Relaxed structures from a DFT study of these cases:
- interstitial Cl in HfAl (Cmcm)
- off-center Cl on Hf's site in HfAl (Cmcm)
- off-center Cl on Al's site in HfAl (Cmcm)

They can include metastable forms and reference structures, such as a clean host or a free molecule. Learned potentials proposed many of the starting structures, and made any amorphous part.

A periodic cell (Al96ClHf96), relaxed in r2SCAN:
193
Lattice="9.7542 10.8197 8.542 -9.7542 -10.8197 8.542 9.7542 -10.8197 -8.542" pbc="T T T"
Hf 6.456 -12.593 -5.339
Al 8.063 -10.033 -5.339
Hf 8.136 -7.167 -5.339
Hf 11.38 -7.189 -5.339
Hf 4.871 -14.463 -3.197
Al 4.877 -11.574 -3.194
Al 8.057 -11.553 -3.191
Hf 9.739 -9.072 -3.217
Hf 6.488 -9.043 -3.181
Al 6.511 -6.169 -3.209
Al 9.765 -6.175 -3.205
Al 12.994 -6.175 -3.205
Hf 1.626 -17.989 -1.071
Al 3.249 -15.472 -1.065
Hf 3.247 -12.584 -1.069
Al 4.861 -10.061 -1.059
Al 8.131 -10.052 -1.058
Al 1.626 -10.04 -1.064
Hf 4.892 -7.178 -1.066
Hf 8.138 -7.172 -1.076
Hf 11.38 -7.17 -1.065
Hf 1.626 -7.125 -1.059
Al 3.36 -4.668 -1.111
Al 6.529 -4.654 -1.088
Al 9.757 -4.653 -1.071
Al 13.003 -4.653 -1.071
Hf 3.266 -1.77 -1.056
Hf 6.517 -1.763 -1.092
Hf 9.758 -1.765 -1.066
Hf 13.002 -1.765 -1.066
Hf 16.243 -1.763 -1.092
Hf 6.489 -12.583 -1.044
Hf 1.626 -3.692 0.829
Hf 4.938 -3.61 1.004
Hf -0.015 -19.891 1.082
Al 0.011 -16.995 1.069
Al 3.24 -16.995 1.069
Hf 1.626 -14.465 1.063
Hf 4.862 -14.469 1.077
Al 1.626 -11.574 1.064
Al 4.861 -11.583 1.073
Al 8.134 -11.578 1.072
Hf 6.5 -9.062 1.067
Hf 9.761 -9.054 1.074
Hf 0.001 -9.048 1.081
Hf 3.25 -9.048 1.081
Al -0.017 -6.161 1.064
Al 3.269 -6.161 1.064
Al 6.529 -6.169 1.063
Al 9.756 -6.167 1.067
Al 13.004 -6.167 1.067
Hf 8.135 -3.644 1.061
Hf 11.38 -3.643 1.058
Hf 14.625 -3.644 1.061
Al 8.128 -0.754 1.059
Al 11.38 -0.753 1.067
Al 14.632 -0.754 1.059
Al 1.626 -0.742 1.051
Al 4.949 -0.733 1.055
Al 17.811 -0.733 1.055
Al -3.223 -15.476 3.203
Al 0.016 -15.475 3.203
Al 3.235 -15.475 3.203
Hf -3.251 -12.584 3.203
Hf 0.012 -12.583 3.203
Hf 3.24 -12.583 3.203
Hf 6.502 -12.584 3.203
Al -1.627 -10.08 3.203
Al 1.626 -10.062 3.203
Al 4.878 -10.08 3.203
Al 8.131 -10.058 3.203
Hf -1.667 -7.235 3.203
Hf 1.626 -7.186 3.203
Hf 4.918 -7.235 3.203
Hf 8.141 -7.173 3.203
Hf 11.38 -7.181 3.203
Al -3.292 -4.657 3.203
Al -0.421 -4.728 3.203
Al 3.673 -4.728 3.203
Al 6.543 -4.657 3.203
Al 9.774 -4.643 3.203
Al 12.986 -4.643 3.203
Cl 1.626 -3.343 3.203
Hf 6.549 -1.773 3.203
Hf -0.104 -1.657 3.203
Hf 3.355 -1.657 3.203
Hf 9.74 -1.746 3.203
Hf 13.019 -1.746 3.203
Al 1.626 0.748 3.203
Al 4.943 0.787 3.203
Al 8.121 0.765 3.203
Al 11.38 0.759 3.203
Al 14.639 0.765 3.203
Hf 11.38 3.642 3.203
Hf 4.87 3.653 3.203
Hf 8.124 3.652 3.203
Hf 14.636 3.652 3.203
Hf -4.855 -14.464 5.302
Hf -1.611 -14.469 5.33
Hf 1.626 -14.465 5.344
Hf 4.862 -14.469 5.33
Al -4.883 -11.578 5.335
Al -1.61 -11.583 5.334
Al 1.626 -11.574 5.342
Al 4.861 -11.583 5.334
Al 8.134 -11.578 5.335
Hf -3.249 -9.062 5.34
Hf 6.5 -9.062 5.34
Hf 9.761 -9.054 5.332
Hf 0.001 -9.048 5.325
Hf 3.25 -9.048 5.325
Al -3.278 -6.169 5.343
Al -0.017 -6.161 5.343
Al 3.269 -6.161 5.343
Al 6.529 -6.169 5.343
Al 9.756 -6.167 5.34
Al 13.004 -6.167 5.34
Hf 8.135 -3.644 5.345
Hf 11.38 -3.643 5.348
Al 8.128 -0.754 5.348
Al 11.38 -0.753 5.34
Hf 3.267 1.748 5.325
Hf 9.754 1.76 5.334
Hf 13.006 1.76 5.334
Al 9.745 4.64 5.329
Al 13.015 4.64 5.329
Al 6.494 4.651 5.333
Hf -1.687 -3.61 5.403
Hf 4.938 -3.61 5.403
Al 1.626 -0.742 5.356
Al 4.949 -0.733 5.351
Hf 6.518 1.777 5.361
Hf 1.626 -3.692 5.577
Al 9.646 6.151 7.431
Al -8.129 -10.051 7.475
Al -4.88 -10.052 7.465
Al -1.609 -10.061 7.465
Al 4.861 -10.061 7.465
Al 8.131 -10.052 7.465
Al 1.626 -10.04 7.471
Hf -4.887 -7.172 7.482
Hf -1.64 -7.178 7.473
Hf 4.892 -7.178 7.473
Hf 8.138 -7.172 7.482
Hf 1.626 -7.125 7.466
Al -3.277 -4.654 7.494
Al -0.109 -4.668 7.518
Al 3.36 -4.668 7.518
Al 6.529 -4.654 7.494
Al 9.757 -4.653 7.477
Hf -0.015 -1.77 7.462
Hf 3.266 -1.77 7.462
Hf 6.517 -1.763 7.498
Hf 9.758 -1.765 7.473
Al 1.626 0.768 7.473
Al 4.875 0.767 7.484
Al 8.145 0.759 7.483
Hf 4.868 3.647 7.466
Hf 8.114 3.642 7.476
Al 6.477 6.165 7.454
Hf 9.739 9.05 7.487
Hf 8.067 7.209 9.546
Hf -6.487 -9.072 9.624
Hf 0 -9.059 9.614
Hf 3.251 -9.059 9.614
Hf -3.236 -9.043 9.588
Hf 6.488 -9.043 9.588
Al -3.26 -6.169 9.616
Al -0.009 -6.18 9.62
Al 3.26 -6.18 9.62
Al 6.511 -6.169 9.616
Hf 1.626 -3.662 9.573
Hf -1.648 -3.644 9.646
Hf 4.899 -3.644 9.646
Hf 8.143 -3.65 9.619
Al 1.626 -0.767 9.602
Al 4.872 -0.758 9.614
Al 8.144 -0.763 9.615
Hf 3.245 1.765 9.616
Hf 6.505 1.758 9.609
Al 6.476 4.651 9.605
Al -3.28 -4.657 11.745
Al 0.023 -4.648 11.745
Al 3.228 -4.648 11.745
Hf 0.004 -1.766 11.745
Hf 3.247 -1.766 11.745
Al 1.626 0.748 11.745
Al 4.874 0.762 11.745
Hf 4.864 3.646 11.745
Hf -1.648 -3.644 13.844
Hf 1.626 -3.662 13.917
Al 1.626 -0.767 13.888
Hf 3.245 1.765 13.874

A periodic cell (Al96ClHf95), relaxed in r2SCAN:
192
Lattice="9.7542 10.8197 8.542 -9.7542 -10.8197 8.542 9.7542 -10.8197 -8.542" pbc="T T T"
Hf 6.518 -12.581 -5.368
Hf 11.378 -7.163 -5.354
Al 8.124 -10.055 -5.338
Hf 8.125 -7.164 -5.317
Hf 4.877 -14.473 -3.197
Al 4.904 -11.582 -3.206
Al 8.071 -11.569 -3.183
Hf 9.742 -9.068 -3.195
Hf 6.498 -9.042 -3.199
Al 6.468 -6.167 -3.199
Al 9.776 -6.17 -3.204
Al 12.991 -6.172 -3.203
Hf 1.623 -17.983 -1.052
Al 3.255 -15.474 -1.064
Hf 3.251 -12.584 -1.088
Al 1.625 -10.082 -1.07
Al 4.872 -10.054 -1.071
Al 8.119 -10.059 -1.059
Hf 1.632 -7.222 -1.133
Hf 8.134 -7.178 -1.089
Hf 11.382 -7.168 -1.054
Al 3.16 -4.706 -1.116
Al 6.544 -4.658 -1.063
Al 9.753 -4.654 -1.072
Al 13.012 -4.65 -1.069
Hf 6.492 -1.78 -1.081
Hf 9.743 -1.764 -1.055
Hf 13.004 -1.762 -1.081
Hf 3.251 -1.713 -1.077
Hf 6.494 -12.586 -1.041
Hf 4.863 -7.148 -1.025
Hf 16.273 -1.761 -1.039
Hf -0.033 -19.802 1.068
Al -0.024 -16.962 1.068
Al 3.279 -17.007 1.068
Hf 1.622 -14.478 1.068
Hf 4.89 -14.465 1.068
Al 1.638 -11.595 1.068
Al 4.85 -11.579 1.068
Al 8.14 -11.577 1.068
Hf 0.014 -9.065 1.068
Hf 3.246 -9.076 1.068
Hf 6.496 -9.066 1.068
Hf 9.759 -9.057 1.068
Al 0.104 -6.163 1.068
Al 3.156 -6.214 1.068
Al 6.563 -6.18 1.068
Al 9.74 -6.173 1.068
Al 13.02 -6.167 1.068
Hf 4.917 -3.694 1.068
Hf 11.376 -3.66 1.068
Hf 8.146 -3.644 1.068
Hf 14.633 -3.637 1.068
Cl 2.45 -2.988 1.068
Al 8.108 -0.757 1.068
Al 11.388 -0.768 1.068
Al 14.611 -0.755 1.068
Al 17.945 -0.77 1.068
Al 4.973 -0.735 1.068
Al 1.431 -0.632 1.068
Al -3.265 -15.463 3.21
Al -0.002 -15.463 3.208
Al 3.255 -15.474 3.199
Hf -3.252 -12.577 3.205
Hf -0.003 -12.582 3.198
Hf 3.251 -12.584 3.224
Hf 6.494 -12.586 3.176
Al 1.625 -10.082 3.206
Al 4.872 -10.054 3.206
Al 8.119 -10.059 3.195
Al -1.62 -10.047 3.202
Hf 8.134 -7.178 3.225
Hf 11.382 -7.168 3.189
Hf -1.593 -7.139 3.165
Hf 4.863 -7.148 3.161
Al 6.544 -4.658 3.199
Al 9.753 -4.654 3.207
Al -3.271 -4.645 3.199
Al 0.166 -4.619 3.155
Al 13.012 -4.65 3.204
Hf 6.492 -1.78 3.217
Hf 9.743 -1.764 3.191
Hf 13.004 -1.762 3.216
Hf 3.251 -1.713 3.212
Al 1.59 0.771 3.22
Al 4.901 0.769 3.208
Al 8.122 0.756 3.21
Al 11.372 0.758 3.198
Al 14.637 0.755 3.202
Hf 8.122 3.639 3.188
Hf 14.644 3.634 3.166
Hf 4.887 3.653 3.226
Hf 11.377 3.654 3.214
Hf 1.632 -7.222 3.269
Al 3.16 -4.706 3.252
Hf -0.053 -1.747 3.29
Hf -1.628 -14.469 5.336
Hf 1.63 -14.466 5.342
Hf 4.877 -14.473 5.332
Al -4.868 -11.574 5.334
Al -1.623 -11.578 5.336
Al 1.605 -11.586 5.347
Al 4.904 -11.582 5.341
Al 8.071 -11.569 5.319
Hf 0.003 -9.051 5.341
Hf 3.247 -9.079 5.349
Hf 9.742 -9.068 5.33
Hf -3.252 -9.05 5.328
Hf 6.498 -9.042 5.335
Al -3.218 -6.167 5.326
Al -0.021 -6.154 5.335
Al 6.468 -6.167 5.335
Al 9.776 -6.17 5.34
Al 12.991 -6.172 5.339
Hf -1.603 -3.644 5.302
Hf 4.863 -3.637 5.299
Hf 8.126 -3.649 5.342
Hf 11.384 -3.647 5.336
Al 1.635 -0.761 5.348
Al 4.887 -0.754 5.344
Al 8.131 -0.758 5.341
Al 11.36 -0.766 5.331
Hf 13.001 1.741 5.329
Hf 3.253 1.754 5.321
Hf 6.502 1.77 5.35
Hf 9.758 1.769 5.337
Al 13.048 4.627 5.31
Al 9.734 4.666 5.343
Hf -4.891 -14.457 5.378
Al 3.294 -6.193 5.367
Hf 1.628 -3.655 5.397
Al 6.537 4.653 5.352
Hf 9.701 9.073 7.387
Al -4.854 -10.051 7.47
Al -1.632 -10.063 7.467
Al 1.617 -10.061 7.48
Al 4.882 -10.065 7.475
Al 8.124 -10.055 7.474
Al -8.164 -10.048 7.457
Hf -4.867 -7.167 7.452
Hf -1.632 -7.181 7.49
Hf 1.623 -7.166 7.464
Hf 4.889 -7.185 7.512
Hf 8.125 -7.164 7.452
Al -0.026 -4.652 7.482
Al 3.283 -4.652 7.481
Al -3.232 -4.648 7.462
Al 6.489 -4.643 7.468
Al 9.752 -4.644 7.469
Hf -0.005 -1.756 7.464
Hf 3.257 -1.761 7.484
Hf 6.502 -1.758 7.473
Hf 9.751 -1.763 7.48
Al 1.632 0.763 7.473
Al 4.872 0.764 7.477
Al 8.134 0.773 7.476
Hf 4.876 3.646 7.464
Hf 8.161 3.681 7.512
Al 6.484 6.175 7.479
Al 9.92 6.201 7.523
Hf -6.516 -9.1 9.61
Hf -0.014 -9.068 9.61
Hf 3.252 -9.057 9.61
Hf 6.501 -9.061 9.61
Hf -3.238 -9.038 9.61
Al -3.267 -6.161 9.61
Al 0.008 -6.174 9.61
Al 3.236 -6.17 9.61
Al 6.532 -6.163 9.61
Hf 1.63 -3.654 9.61
Hf -1.635 -3.644 9.61
Hf 4.882 -3.641 9.61
Hf 8.126 -3.635 9.61
Al 1.616 -0.761 9.61
Al 4.885 -0.753 9.61
Al 8.123 -0.751 9.61
Hf 3.249 1.766 9.61
Hf 6.502 1.771 9.61
Al 6.483 4.656 9.61
Hf 8.115 7.163 9.61
Al -0.026 -4.652 11.738
Al 3.283 -4.652 11.739
Hf 3.257 -1.761 11.735
Al 1.632 0.763 11.747
Al 4.872 0.764 11.743
Al -3.232 -4.648 11.758
Hf -0.005 -1.756 11.756
Hf 4.876 3.646 11.755
Hf 1.628 -3.655 13.823
Hf -1.603 -3.644 13.917
Al 1.635 -0.761 13.871
Hf 3.253 1.754 13.899

A periodic cell (Al95ClHf96), relaxed in r2SCAN:
192
Lattice="9.7542 10.8197 8.542 -9.7542 -10.8197 8.542 9.7542 -10.8197 -8.542" pbc="T T T"
Hf 8.132 -7.167 -5.363
Hf 6.48 -12.601 -5.298
Al 8.136 -10.058 -5.347
Hf 11.38 -7.154 -5.341
Hf 4.876 -14.458 -3.201
Al 4.863 -11.575 -3.197
Al 8.153 -11.581 -3.22
Hf 6.504 -9.065 -3.207
Hf 9.764 -9.047 -3.199
Al 6.53 -6.173 -3.215
Al 9.744 -6.164 -3.209
Al 13.015 -6.164 -3.209
Hf 1.626 -17.973 -1.065
Al 3.25 -15.46 -1.068
Hf 3.251 -12.576 -1.06
Hf 6.514 -12.577 -1.083
Al 1.626 -10.051 -1.066
Al 4.887 -10.067 -1.066
Al 8.139 -10.066 -1.074
Hf 4.906 -7.191 -1.103
Hf 8.137 -7.18 -1.064
Hf 11.38 -7.176 -1.085
Al 3.299 -4.656 -1.059
Al 6.519 -4.666 -1.074
Al 9.755 -4.65 -1.069
Al 13.005 -4.65 -1.069
Hf 6.525 -1.781 -1.108
Hf 9.75 -1.759 -1.065
Hf 13.01 -1.759 -1.065
Hf 16.235 -1.781 -1.108
Hf 1.626 -7.147 -1.012
Hf 3.268 -1.749 -0.992
Hf -0.032 -19.841 1.068
Al 0.014 -16.969 1.068
Al 3.237 -16.969 1.068
Hf 1.626 -14.458 1.068
Hf 4.88 -14.469 1.068
Al 1.626 -11.576 1.068
Al 4.894 -11.586 1.068
Al 8.142 -11.586 1.068
Hf -0.008 -9.075 1.068
Hf 3.26 -9.075 1.068
Hf 6.519 -9.069 1.068
Hf 9.755 -9.061 1.068
Al -0.119 -6.227 1.068
Al 3.37 -6.227 1.068
Al 6.498 -6.185 1.068
Al 9.769 -6.173 1.068
Al 12.991 -6.173 1.068
Hf 1.626 -3.965 1.068
Hf 4.926 -3.662 1.068
Hf 8.127 -3.659 1.068
Hf 14.632 -3.659 1.068
Hf 11.38 -3.643 1.068
Cl 1.626 -1.552 1.068
Al 8.111 -0.76 1.068
Al 11.38 -0.762 1.068
Al 14.649 -0.76 1.068
Al 5.038 -0.749 1.068
Al 17.722 -0.749 1.068
Hf 1.626 -7.147 3.147
Hf -0.017 -1.749 3.128
Hf 3.268 -1.749 3.128
Al -3.256 -15.463 3.203
Al 0.001 -15.46 3.204
Al 3.25 -15.46 3.204
Hf -3.263 -12.577 3.219
Hf 0 -12.576 3.195
Hf 3.251 -12.576 3.195
Hf 6.514 -12.577 3.219
Al -1.635 -10.067 3.202
Al 1.626 -10.051 3.201
Al 4.887 -10.067 3.202
Al 8.139 -10.066 3.21
Hf -1.654 -7.191 3.238
Hf 4.906 -7.191 3.238
Hf 8.137 -7.18 3.199
Hf 11.38 -7.176 3.221
Al -3.268 -4.666 3.21
Al -0.048 -4.656 3.195
Al 3.299 -4.656 3.195
Al 6.519 -4.666 3.21
Al 9.755 -4.65 3.204
Al 13.005 -4.65 3.204
Hf 6.525 -1.781 3.244
Hf 9.75 -1.759 3.201
Hf 13.01 -1.759 3.201
Al 1.626 0.786 3.171
Al 4.87 0.762 3.195
Al 8.136 0.761 3.205
Al 11.38 0.759 3.206
Al 14.624 0.761 3.205
Hf 11.38 3.644 3.194
Hf 4.873 3.653 3.179
Hf 8.136 3.651 3.218
Hf 14.624 3.651 3.218
Hf -4.876 -14.468 5.344
Hf -1.624 -14.458 5.336
Hf 1.626 -14.465 5.339
Hf 4.876 -14.458 5.336
Al -1.612 -11.575 5.333
Al 1.626 -11.577 5.336
Al 4.863 -11.575 5.333
Hf -3.253 -9.065 5.343
Hf -0.002 -9.058 5.334
Hf 3.253 -9.058 5.334
Hf 6.504 -9.065 5.343
Hf 9.764 -9.047 5.334
Al 0.023 -6.172 5.329
Al 3.228 -6.172 5.329
Al 9.744 -6.164 5.344
Al 13.015 -6.164 5.344
Hf -1.627 -3.649 5.333
Hf 1.626 -3.636 5.292
Hf 4.879 -3.649 5.333
Hf 8.13 -3.638 5.341
Hf 11.38 -3.645 5.338
Al 1.626 -0.76 5.285
Al 4.853 -0.761 5.322
Al 8.142 -0.756 5.345
Al 11.38 -0.757 5.342
Hf 3.242 1.772 5.343
Hf 6.501 1.754 5.335
Hf 9.752 1.761 5.343
Hf 13.008 1.761 5.343
Al 6.476 4.647 5.328
Al 9.778 4.648 5.348
Al 12.982 4.648 5.348
Al -4.902 -11.581 5.356
Al 8.153 -11.581 5.356
Al -3.279 -6.173 5.35
Al 6.53 -6.173 5.35
Hf 8.1 3.628 7.439
Al -4.884 -10.058 7.483
Al -1.619 -10.059 7.473
Al 1.626 -10.061 7.472
Al 4.87 -10.059 7.473
Al 8.136 -10.058 7.483
Al -8.129 -10.033 7.506
Hf -4.881 -7.167 7.499
Hf -1.618 -7.169 7.46
Hf 1.626 -7.176 7.484
Hf 4.87 -7.169 7.46
Hf 8.132 -7.167 7.499
Al -3.247 -4.643 7.475
Al 0.015 -4.646 7.462
Al 3.236 -4.646 7.462
Al 6.498 -4.643 7.475
Al 9.755 -4.64 7.474
Hf 0.014 -1.762 7.459
Hf 3.237 -1.762 7.459
Hf 6.491 -1.757 7.459
Hf 9.754 -1.757 7.482
Al 1.626 0.752 7.467
Al 4.867 0.754 7.468
Al 8.119 0.753 7.476
Hf 4.869 3.64 7.478
Al 6.486 6.154 7.468
Al 9.706 6.164 7.483
Hf 9.737 9.071 7.55
Hf 0.002 -9.056 9.61
Hf 3.25 -9.056 9.61
Hf -6.471 -9.021 9.61
Hf -3.238 -9.029 9.61
Hf 6.489 -9.029 9.61
Al -3.225 -6.156 9.61
Al -0.006 -6.165 9.61
Al 3.257 -6.165 9.61
Al 6.477 -6.156 9.61
Hf -1.611 -3.645 9.61
Hf 1.626 -3.647 9.61
Hf 4.863 -3.645 9.61
Hf 8.125 -3.649 9.61
Al 1.626 -0.761 9.61
Al 4.864 -0.767 9.61
Al 8.111 -0.767 9.61
Hf 3.251 1.758 9.61
Hf 6.487 1.751 9.61
Al 6.508 4.635 9.61
Hf 8.08 7.158 9.61
Al -3.247 -4.643 11.745
Hf 4.869 3.64 11.741
Al 0.015 -4.646 11.758
Al 3.236 -4.646 11.758
Hf 0.014 -1.762 11.76
Hf 3.237 -1.762 11.76
Al 1.626 0.752 11.752
Al 4.867 0.754 11.752
Hf -1.627 -3.649 13.886
Hf 1.626 -3.636 13.927
Al 1.626 -0.76 13.934
Hf 3.242 1.772 13.876
